Relaxed structures: In0.5625Al0.4375As0.5P0.5/In0.5Ga0.5As0.8125P0.1875 on InP(001)

Each layer is strained to the substrate's lattice, and an alloy is one quasirandom cell.

A superlattice of the two layers (Al10As31Ga12In26P17), relaxed in r2SCAN:
96
Lattice="8.3226 0 0 0 8.3226 0 0 0 34.3795" pbc="T T T"
In 8.223 4.195 0.619
Al 4.201 0.004 0.682
Al 4.248 4.162 0.709
In 8.271 8.29 0.662
As 2.15 4.193 1.991
P 6.155 4.07 2.129
As 2.175 8.306 2.06
As 6.132 0.101 2.192
In 2.113 2.118 3.58
Al 6.205 2.163 3.568
In 2.094 6.22 3.623
In 6.216 6.179 3.576
P 8.201 2.105 4.881
P 4.282 2.215 5
P 8.302 6.227 5.023
As 4.171 6.13 5.192
In 8.234 0.043 6.405
In 4.237 0.105 6.453
Al 4.197 4.064 6.513
In 8.284 4.122 6.459
P 2.178 4.025 7.803
As 2.068 0.118 7.891
P 6.141 4.138 7.92
P 6.242 0.014 8.006
Al 6.25 2.096 9.222
In 2.149 6.168 9.228
Al 6.197 6.221 9.187
Al 2.076 2.146 9.252
P 8.312 2.126 10.43
As 4.178 2.09 10.625
As 8.212 6.206 10.558
As 4.3 6.229 10.762
Al 4.2 0.045 12.045
In 8.288 0.092 11.961
Al 4.243 4.109 12.075
In 8.239 4.071 12.061
As 2.158 0.035 13.403
As 2.181 4.125 13.404
As 6.167 0.142 13.519
P 6.13 4.016 13.52
In 2.079 6.238 14.918
In 6.238 6.194 14.861
In 2.139 2.085 15.035
Al 6.197 2.135 14.987
P 8.201 2.172 16.303
P 8.301 6.151 16.339
P 4.299 2.067 16.463
As 4.182 6.253 16.46
Ga 8.278 4.159 17.645
In 8.238 0.004 17.719
Ga 4.203 4.125 17.732
Ga 4.257 0.021 17.792
As 2.058 4.143 18.973
As 2.175 0.023 19.086
As 6.262 4.243 19.104
P 6.153 8.234 19.223
In 2.115 2.123 20.617
In 6.21 2.074 20.599
In 2.064 6.208 20.584
Ga 6.248 6.247 20.565
P 8.202 6.247 21.937
As 8.319 2.067 22.105
As 4.269 6.144 22.052
As 4.168 2.183 22.23
In 8.276 4.246 23.526
In 8.274 8.228 23.545
Ga 4.206 4.224 23.593
In 4.192 8.266 23.608
As 2.164 4.284 24.969
As 6.158 4.179 25.086
As 2.051 8.194 25.093
As 6.258 8.309 25.206
In 2.107 2.11 26.465
Ga 6.221 2.118 26.485
Ga 2.06 6.202 26.5
Ga 6.265 6.204 26.507
P 8.319 6.133 27.774
As 4.169 6.24 27.849
As 8.22 2.188 27.89
As 4.27 2.073 27.979
Ga 8.285 4.25 29.231
In 8.261 8.241 29.246
Ga 4.196 4.215 29.255
Ga 4.238 8.258 29.288
As 2.083 4.205 30.542
As 2.184 8.292 30.621
As 6.236 4.298 30.653
P 6.146 8.187 30.705
In 6.186 2.05 32.039
In 2.146 2.111 32.094
Ga 6.228 6.28 32.144
In 2.095 6.225 32.213
As 8.309 2.067 33.517
P 8.191 6.259 33.499
As 4.188 2.093 33.734
As 4.293 6.236 33.709
